Relaxed surfaces of Ag7Au2 (P-31m)

Miller indices refer to the conventional cell with roughly a = 5.1 Å, c = 7.2 Å. A slab's termination, or an adsorbate's site, needn't be the most stable one. Unless it was free, the lattice is the bulk crystal's, which may come from another functional.

A (0001) slab (14 Ag and 4 Au atoms), relaxed in r2SCAN with the first 6 atoms held:
18
Lattice="5.0267 0 0 -2.5133 4.3532 0 0 0 26.2587" pbc="T T F"
Ag 3.35 0 11.937
Ag 0.838 1.452 11.937
Ag -1.675 2.901 11.937
Ag 0 0 14.322
Au 2.513 1.451 14.322
Au 0 2.902 14.322
Ag 0 0 7.172
Au 2.513 1.451 7.247
Au 0 2.902 7.247
Ag 1.666 0 9.6
Ag -0.833 1.443 9.6
Ag 1.68 2.91 9.6
Ag 1.676 0 16.694
Ag -0.838 1.451 16.694
Ag 1.675 2.902 16.694
Ag 3.352 0 19.04
Ag 0.837 1.45 19.04
Ag -1.676 2.903 19.04

A (0001) slab with O added as an adsorbate (14 Ag, 4 Au and 1 O atoms), relaxed in r2SCAN with the first 12 atoms held:
19
Lattice="5.0267 0 0 -2.5133 4.3532 0 0 0 26.2587" pbc="T T F"
Ag 0 0 5.922
Au 2.513 1.451 5.997
Au 0 2.902 5.997
Ag 1.666 0 8.35
Ag -0.833 1.443 8.35
Ag 1.68 2.91 8.35
Ag 3.35 0 10.687
Ag 0.838 1.452 10.687
Ag -1.675 2.901 10.687
Ag 0 0 13.072
Au 2.513 1.451 13.072
Au 0 2.902 13.072
Ag 1.671 0.009 15.464
Ag 4.183 1.442 15.464
Ag 1.686 2.901 15.464
Ag 3.384 0.059 17.796
Ag 0.873 1.393 17.796
Ag 3.284 2.901 17.796
O 0.001 2.902 19.005

A (0001) slab with O added as an adsorbate (14 Ag, 4 Au and 1 O atoms), relaxed in r2SCAN with the first 12 atoms held:
19
Lattice="5.0267 0 0 -2.5133 4.3532 0 0 0 26.2587" pbc="T T F"
Ag 0 0 5.922
Au 2.513 1.451 5.997
Au 0 2.902 5.997
Ag 1.666 0 8.35
Ag -0.833 1.443 8.35
Ag 1.68 2.91 8.35
Ag 3.35 0 10.687
Ag 0.838 1.452 10.687
Ag -1.675 2.901 10.687
Ag 0 0 13.072
Au 2.513 1.451 13.072
Au 0 2.902 13.072
Ag 1.666 0 15.467
Ag 4.18 1.453 15.478
Ag 1.666 2.901 15.478
Ag 3.392 0 17.839
Ag 0.805 1.494 17.838
Ag 3.319 2.859 17.838
O 1.67 0 19.084

A (0001) slab with OH added as an adsorbate (14 Ag, 4 Au, 1 H and 1 O atoms), relaxed in r2SCAN with the first 12 atoms held:
20
Lattice="5.0267 0 0 -2.5133 4.3532 0 0 0 26.2587" pbc="T T F"
Ag 0 0 5.922
Au 2.513 1.451 5.997
Au 0 2.902 5.997
Ag 1.666 0 8.35
Ag -0.833 1.443 8.35
Ag 1.68 2.91 8.35
Ag 3.35 0 10.687
Ag 0.838 1.452 10.687
Ag -1.675 2.901 10.687
Ag 0 0 13.072
Au 2.513 1.451 13.072
Au 0 2.902 13.072
Ag 1.675 0.005 15.468
Ag 4.185 1.448 15.468
Ag 1.68 2.9 15.469
Ag 3.393 0.074 17.791
Ag 0.881 1.377 17.792
Ag 3.266 2.901 17.791
O -0.001 2.902 19.258
H -0.004 2.901 20.22

A (0001) slab with OH added as an adsorbate (14 Ag, 4 Au, 1 H and 1 O atoms), relaxed in r2SCAN with the first 12 atoms held:
20
Lattice="5.0267 0 0 -2.5133 4.3532 0 0 0 26.2587" pbc="T T F"
Ag 0 0 5.922
Au 2.513 1.451 5.997
Au 0 2.902 5.997
Ag 1.666 0 8.35
Ag -0.833 1.443 8.35
Ag 1.68 2.91 8.35
Ag 3.35 0 10.687
Ag 0.838 1.452 10.687
Ag -1.675 2.901 10.687
Ag 0 0 13.072
Au 2.513 1.451 13.072
Au 0 2.902 13.072
Ag 1.688 0.017 15.476
Ag -0.829 1.471 15.476
Ag 1.684 2.916 15.456
Ag 3.332 0.078 17.799
Ag 0.822 1.423 17.8
Ag -1.597 2.924 17.8
O 1.691 2.931 19.302
H 1.688 2.94 20.263

A (0001) slab (14 Ag and 4 Au atoms), relaxed in r2SCAN:
18
Lattice="5.0267 0 0 -2.5133 4.3532 0 0 0 26.2908" pbc="T T F"
Ag 3.349 0 7.216
Ag 0.839 1.453 7.216
Ag -1.675 2.9 7.216
Ag 0 0 9.584
Au 2.513 1.451 9.604
Au 0 2.902 9.604
Ag 1.675 0 11.973
Ag -0.837 1.45 11.973
Ag 1.676 2.903 11.973
Ag 3.352 0 14.318
Ag 0.837 1.45 14.318
Ag -1.676 2.903 14.318
Ag 0 0 16.706
Au 2.513 1.451 16.687
Au 0 2.902 16.687
Ag 1.678 0 19.075
Ag -0.839 1.453 19.075
Ag 1.675 2.9 19.075

A (2-1-11) slab (35 Ag and 10 Au atoms), relaxed in r2SCAN:
45
Lattice="8.717 0 0 4.3689 7.5431 0 0 0 23.8898" pbc="T T F"
Ag 2.926 1.687 7.17
Au 5.827 1.691 7.228
Ag 8.729 1.685 7.182
Au 4.384 4.195 7.228
Ag 7.278 4.196 7.162
Ag 10.193 4.193 7.18
Ag 5.833 6.709 7.182
Ag 8.737 6.719 7.18
Ag 11.645 6.713 7.214
Ag 2.905 0.003 9.546
Ag 1.459 2.513 9.546
Ag 8.721 5.027 9.534
Ag 0.019 0.011 9.575
Au 5.82 0.001 9.594
Ag 4.363 2.515 9.598
Ag 7.29 2.527 9.577
Au 2.918 5.036 9.594
Ag 5.84 5.042 9.577
Ag 1.453 0.837 11.929
Au 4.371 0.84 11.945
Au 2.917 3.362 11.945
Ag 8.724 3.354 11.927
Ag 7.275 5.868 11.927
Ag 10.187 5.872 11.945
Ag 7.282 0.847 11.963
Ag 5.836 3.364 11.96
Ag 4.383 5.877 11.963
Ag 2.926 1.686 14.292
Ag 5.83 1.689 14.344
Ag 8.716 1.675 14.312
Ag 4.383 4.198 14.344
Ag 7.27 4.19 14.315
Au 10.185 4.2 14.296
Ag 5.817 6.703 14.312
Au 8.739 6.709 14.296
Ag 11.654 6.717 14.356
Ag 0.01 0.006 16.728
Au 2.905 0.007 16.662
Ag 5.812 0.008 16.71
Au 1.462 2.51 16.662
Ag 4.363 2.515 16.72
Ag 7.276 2.516 16.707
Ag 2.92 5.026 16.71
Ag 5.824 5.035 16.707
Ag 8.729 5.032 16.676

A (11-20) slab (35 Ag and 10 Au atoms), relaxed in r2SCAN with the first 15 atoms held:
45
Lattice="7.1216 0 0 0 8.7065 0 0 0 26.1302" pbc="T T F"
Au 0 1.451 11.39
Ag 0 4.353 11.39
Au 0 7.255 11.39
Ag 4.737 0 12.227
Ag 4.737 2.901 12.229
Ag 4.737 5.805 12.229
Ag 2.385 1.452 13.065
Ag 2.385 4.353 13.067
Ag 2.385 7.254 13.065
Ag 0 0 13.904
Au 0 2.902 13.904
Au 0 5.804 13.904
Ag 4.737 1.452 14.742
Ag 4.737 4.353 14.74
Ag 4.737 7.254 14.742
Ag 4.676 0 7.331
Ag 4.732 2.903 7.338
Ag 4.732 5.803 7.338
Ag 2.355 1.464 8.033
Ag 2.353 4.353 8.01
Ag 2.355 7.243 8.033
Ag 0.018 0 8.801
Au 0.034 2.902 8.818
Au 0.034 5.804 8.818
Ag 4.778 1.45 9.738
Ag 4.763 4.353 9.743
Ag 4.778 7.257 9.738
Ag 2.378 0 10.544
Ag 2.382 2.902 10.551
Ag 2.382 5.805 10.551
Ag 2.387 0 15.583
Ag 2.402 2.903 15.591
Ag 2.402 5.804 15.591
Ag 7.092 4.353 16.343
Au 7.072 1.444 16.374
Au 7.072 7.262 16.374
Ag 4.704 0 17.316
Ag 4.732 2.898 17.344
Ag 4.732 5.809 17.344
Ag 2.391 1.447 18.089
Ag 2.437 4.353 18.115
Ag 2.391 7.26 18.089
Ag 0.024 0 18.803
Au 0.079 2.929 18.764
Au 0.079 5.777 18.764

A (2-1-12) slab (70 Ag and 20 Au atoms), relaxed in r2SCAN:
90
Lattice="8.7065 0 0 0 17.4339 0 0 0 24.6668" pbc="T T F"
Ag 0 17.378 7.342
Au 2.917 17.31 7.396
Au 5.789 17.31 7.396
Ag 4.353 14.918 7.879
Ag 1.443 14.955 7.918
Ag 7.264 14.955 7.918
Ag 1.446 6.258 7.971
Ag 4.353 6.258 7.972
Ag 7.26 6.258 7.971
Ag 0 3.881 8.517
Ag 2.897 3.895 8.531
Ag 5.809 3.895 8.531
Ag 0 12.568 8.565
Ag 2.897 12.573 8.583
Ag 5.81 12.573 8.583
Au 1.455 1.52 9.19
Ag 4.353 1.532 9.203
Au 7.251 1.52 9.19
Au 1.448 10.224 9.278
Ag 4.353 10.21 9.255
Au 7.258 10.224 9.278
Ag 0 7.84 9.837
Ag 2.901 7.833 9.844
Ag 5.806 7.833 9.844
Ag 2.9 16.441 10.02
Ag 5.806 16.441 10.02
Ag 0 16.466 9.989
Ag 1.449 5.389 10.615
Ag 4.353 5.383 10.616
Ag 7.258 5.389 10.615
Ag 1.448 14.024 10.628
Ag 4.353 14.024 10.616
Ag 7.259 14.024 10.628
Ag 0 2.915 11.264
Au 2.897 2.912 11.275
Au 5.809 2.912 11.275
Ag 0 11.62 11.364
Au 2.911 11.611 11.366
Au 5.796 11.611 11.366
Ag 1.451 0.494 11.988
Ag 4.353 0.488 11.992
Ag 7.256 0.494 11.988
Ag 1.449 9.163 12.003
Ag 4.353 9.157 12.001
Ag 7.258 9.163 12.003
Ag 0 6.807 12.666
Ag 2.904 6.801 12.664
Ag 5.802 6.801 12.664
Ag 0 15.475 12.675
Ag 2.903 15.469 12.679
Ag 5.804 15.469 12.679
Ag 4.353 4.343 13.302
Au 1.443 4.353 13.301
Au 7.264 4.353 13.301
Ag 4.353 13.049 13.402
Au 1.456 13.052 13.391
Au 7.251 13.052 13.391
Ag 2.905 1.939 14.039
Ag 5.801 1.939 14.039
Ag 0 1.94 14.051
Ag 0 10.581 14.051
Ag 2.904 10.575 14.051
Ag 5.802 10.575 14.051
Ag 1.453 16.957 14.647
Ag 7.253 16.957 14.647
Ag 4.353 16.932 14.678
Ag 1.452 8.131 14.822
Ag 4.353 8.123 14.83
Ag 7.254 8.131 14.822
Au 2.905 5.739 15.388
Au 5.801 5.739 15.388
Ag 0 5.754 15.411
Ag 0 14.432 15.464
Au 2.898 14.443 15.477
Au 5.809 14.443 15.477
Ag 1.457 3.391 16.084
Ag 4.353 3.395 16.102
Ag 7.25 3.391 16.084
Ag 1.456 12.068 16.136
Ag 4.353 12.083 16.15
Ag 7.25 12.068 16.136
Ag 2.91 1.008 16.749
Ag 5.796 1.008 16.749
Ag 0 9.706 16.695
Ag 2.907 9.706 16.696
Ag 5.799 9.706 16.696
Ag 0 1.046 16.788
Ag 4.353 16.02 17.325
Au 1.436 16.087 17.271
Au 7.271 16.087 17.271
